Relaxed structures from a DFT study of the gas-phase protolysis Ir(acac)(CO)2 + H2O2 → Ir(OOH)(CO)2 + Hacac; Hacac: acetylacetone (enol), acac: acetylacetonate

They can include metastable forms and fragments. Learned potentials proposed many of the starting structures.

A free molecule (2 C, 1 H, 1 Ir and 4 O atoms, singlet), relaxed in ωB97X-D3(BJ):
8
pbc="F F F"
Ir -0.151 -0.085 -0.039
C -0.507 -0.243 1.752
O -0.728 -0.363 2.868
C 0.433 1.643 0.3
O 0.802 2.715 0.463
O -0.589 -1.744 -1.066
O -0.07 -0.783 -2.034
H 0.81 -1.14 -2.245

The products' complex (7 C, 9 H, 1 Ir and 6 O atoms, singlet), relaxed in ωB97X-D3(BJ):
23
pbc="F F F"
Ir -0.759 2.455 -0.242
C -0.342 -3.815 0.339
H 0.67 -4.204 0.504
H -0.722 -4.175 -0.629
H -1.017 -4.195 1.121
C -0.365 -2.32 0.349
O -1.567 -1.809 0.172
C 0.763 -1.544 0.518
H 1.727 -2.035 0.639
C 0.71 -0.121 0.47
C 1.962 0.694 0.508
H 2.112 1.108 -0.502
H 2.832 0.096 0.808
H 1.824 1.549 1.187
O -0.417 0.458 0.379
C -1.709 2.813 1.315
O -2.287 3.016 2.286
C -1.079 4.149 -0.867
O -1.274 5.205 -1.266
O 0.174 0.664 -2.254
H -0.143 0.792 -3.158
O 0.375 2.04 -1.853
H -1.469 -0.82 0.176
